Relaxed structures from a DFT study of C6H6 adsorbed on Ni(111)

They can include metastable forms and reference structures, such as a clean host or a free molecule. Learned potentials proposed many of the starting structures, and made any amorphous part.

A slab (C6H6Ni64, net moment 38.2 μB), relaxed in rev-vdW-DF2 with the first 32 atoms held:
76
Lattice="9.8909 0 0 -4.9455 8.5658 0 0 0 22.5" pbc="T T F"
Ni 0 0 6
Ni 2.473 0 6
Ni 4.946 0 6
Ni 7.418 0 6
Ni -1.236 2.141 6
Ni 1.236 2.141 6
Ni 3.709 2.141 6
Ni 6.182 2.141 6
Ni -2.473 4.283 6
Ni 0 4.283 6
Ni 2.473 4.283 6
Ni 4.946 4.283 6
Ni -3.709 6.424 6
Ni -1.236 6.424 6
Ni 1.236 6.424 6
Ni 3.709 6.424 6
Ni 0 1.428 8.019
Ni 2.473 1.428 8.019
Ni 4.946 1.428 8.019
Ni 7.418 1.428 8.019
Ni -1.236 3.569 8.019
Ni 1.236 3.569 8.019
Ni 3.709 3.569 8.019
Ni 6.182 3.569 8.019
Ni -2.473 5.71 8.019
Ni 0 5.71 8.019
Ni 2.473 5.71 8.019
Ni 4.946 5.71 8.019
Ni -3.709 7.852 8.019
Ni -1.236 7.852 8.019
Ni 1.236 7.852 8.019
Ni 3.709 7.852 8.019
Ni 1.244 0.704 10.023
Ni 8.65 0.701 10.03
Ni 0.014 2.847 10.007
Ni 2.485 2.854 10.023
Ni 4.95 2.852 10.025
Ni 7.422 2.851 10.017
Ni -1.23 4.996 10.017
Ni 1.245 5.007 10.03
Ni 3.708 5.015 10.043
Ni 6.182 4.997 10.023
Ni -2.468 7.136 10.025
Ni 4.929 7.13 10.043
Ni 3.739 0.697 10.051
Ni 6.195 0.698 10.055
Ni 0.02 7.135 10.055
Ni 2.463 7.144 10.081
Ni 0.041 0.013 12.011
Ni 1.253 2.132 12.02
Ni 3.717 2.137 12.02
Ni -1.206 2.177 11.988
Ni 6.181 2.18 12.008
Ni -0.016 4.238 11.989
Ni 2.481 4.241 12.009
Ni 4.952 4.285 12.018
Ni 7.414 4.285 12.021
Ni -1.271 6.407 12.009
Ni 6.183 6.417 12.019
Ni -2.465 8.562 12.02
Ni 7.473 0.083 12.143
Ni 1.189 6.336 12.143
Ni 3.701 6.426 12.147
Ni 0.024 8.554 12.139
C 6.831 0.352 14.09
C 1.857 6.051 14.086
C 3.133 6.739 14.083
C 0.623 6.78 14.088
C 0.612 8.229 14.082
C 3.12 8.189 14.084
H 8.979 0.143 14.389
H 6.845 1.403 14.397
H 1.842 5.001 14.394
H -0.292 6.262 14.393
H 4.694 0.173 14.526
H 3.99 6.233 14.543

A slab (C6H6Ni64, net moment 38.2 μB), relaxed in rev-vdW-DF2 with the first 32 atoms held:
76
Lattice="9.8909 0 0 -4.9455 8.5658 0 0 0 22.5" pbc="T T F"
Ni 0 0 6
Ni 2.473 0 6
Ni 4.946 0 6
Ni 7.418 0 6
Ni -1.236 2.141 6
Ni 1.236 2.141 6
Ni 3.709 2.141 6
Ni 6.182 2.141 6
Ni -2.473 4.283 6
Ni 0 4.283 6
Ni 2.473 4.283 6
Ni 4.946 4.283 6
Ni -3.709 6.424 6
Ni -1.236 6.424 6
Ni 1.236 6.424 6
Ni 3.709 6.424 6
Ni 0 1.428 8.019
Ni 2.473 1.428 8.019
Ni 4.946 1.428 8.019
Ni 7.418 1.428 8.019
Ni -1.236 3.569 8.019
Ni 1.236 3.569 8.019
Ni 3.709 3.569 8.019
Ni 6.182 3.569 8.019
Ni -2.473 5.71 8.019
Ni 0 5.71 8.019
Ni 2.473 5.71 8.019
Ni 4.946 5.71 8.019
Ni -3.709 7.852 8.019
Ni -1.236 7.852 8.019
Ni 1.236 7.852 8.019
Ni 3.709 7.852 8.019
Ni 1.236 0.714 10.023
Ni 3.714 0.713 10.017
Ni 6.189 0.725 10.03
Ni 8.652 0.733 10.044
Ni -0.018 2.848 10.044
Ni 2.477 2.853 10.025
Ni -1.242 4.984 10.03
Ni 1.243 4.987 10.022
Ni 3.737 4.98 10.049
Ni -2.47 7.134 10.017
Ni 0.013 7.13 10.007
Ni 2.484 7.137 10.022
Ni 4.949 7.135 10.025
Ni 4.964 2.852 10.053
Ni 7.407 2.861 10.081
Ni 6.194 4.982 10.054
Ni 0.005 0.003 12.019
Ni 2.467 0.003 12.021
Ni 1.235 2.135 12.019
Ni 3.673 2.124 12.01
Ni 0.039 4.296 12.01
Ni 2.478 4.28 12.019
Ni 1.251 6.415 12.019
Ni 3.714 6.421 12.019
Ni -3.712 6.464 12.009
Ni -1.207 6.46 11.989
Ni -0.017 8.522 11.988
Ni 2.479 8.525 12.009
Ni 6.132 2.054 12.141
Ni 8.643 2.146 12.149
Ni 4.965 4.273 12.133
Ni -2.421 4.368 12.142
C 6.785 1.778 14.085
C 5.549 2.505 14.082
C 8.059 2.47 14.082
C -1.848 3.92 14.084
C 5.534 3.953 14.076
C 6.806 4.646 14.085
H 6.772 0.729 14.397
H 4.636 1.984 14.387
H -0.937 4.442 14.394
H -3.074 5.697 14.392
H -0.974 1.966 14.543
H 4.669 4.461 14.52

A slab (C6H6Ni64, net moment 38.2 μB), relaxed in rev-vdW-DF2 with the first 32 atoms held:
76
Lattice="9.8909 0 0 -4.9455 8.5658 0 0 0 22.5" pbc="T T F"
Ni 0 0 6
Ni 2.473 0 6
Ni 4.946 0 6
Ni 7.418 0 6
Ni -1.236 2.141 6
Ni 1.236 2.141 6
Ni 3.709 2.141 6
Ni 6.182 2.141 6
Ni -2.473 4.283 6
Ni 0 4.283 6
Ni 2.473 4.283 6
Ni 4.946 4.283 6
Ni -3.709 6.424 6
Ni -1.236 6.424 6
Ni 1.236 6.424 6
Ni 3.709 6.424 6
Ni 0 1.428 8.019
Ni 2.473 1.428 8.019
Ni 4.946 1.428 8.019
Ni 7.418 1.428 8.019
Ni -1.236 3.569 8.019
Ni 1.236 3.569 8.019
Ni 3.709 3.569 8.019
Ni 6.182 3.569 8.019
Ni -2.473 5.71 8.019
Ni 0 5.71 8.019
Ni 2.473 5.71 8.019
Ni 4.946 5.71 8.019
Ni -3.709 7.852 8.019
Ni -1.236 7.852 8.019
Ni 1.236 7.852 8.019
Ni 3.709 7.852 8.019
Ni 1.257 0.693 10.044
Ni 3.701 0.692 10.044
Ni 6.183 0.716 10.024
Ni 8.664 0.716 10.023
Ni 0.006 2.85 10.025
Ni 2.479 2.843 10.024
Ni 4.952 2.85 10.025
Ni 7.425 2.879 10.05
Ni 1.241 4.991 10.017
Ni 3.718 4.992 10.017
Ni -0.006 7.129 10.03
Ni 2.479 7.145 10.007
Ni 4.964 7.13 10.03
Ni -1.235 5.005 10.054
Ni 6.195 5.005 10.053
Ni -2.467 7.117 10.079
Ni 4.986 0.013 12.011
Ni 7.425 0.007 12.019
Ni 9.865 0.014 12.01
Ni -1.228 2.139 12.021
Ni 1.249 2.132 12.019
Ni 3.713 2.13 12.02
Ni 6.19 2.139 12.02
Ni 0.043 4.25 12.011
Ni 4.921 4.249 12.01
Ni 2.482 4.263 12.02
Ni 1.293 6.418 11.988
Ni 3.67 6.42 11.988
Ni -2.462 4.296 12.141
Ni -1.124 6.413 12.138
Ni 6.089 6.413 12.137
Ni -2.467 8.539 12.146
C -2.451 4.955 14.08
C -1.214 5.71 14.082
C 6.194 5.694 14.081
C -3.706 7.128 14.078
C -1.223 7.145 14.079
C -2.469 7.885 14.081
H -0.299 5.196 14.393
H 5.286 5.167 14.388
H 5.27 7.643 14.389
H -0.315 7.672 14.388
H 2.47 0.312 14.546
H 7.447 3.958 14.536
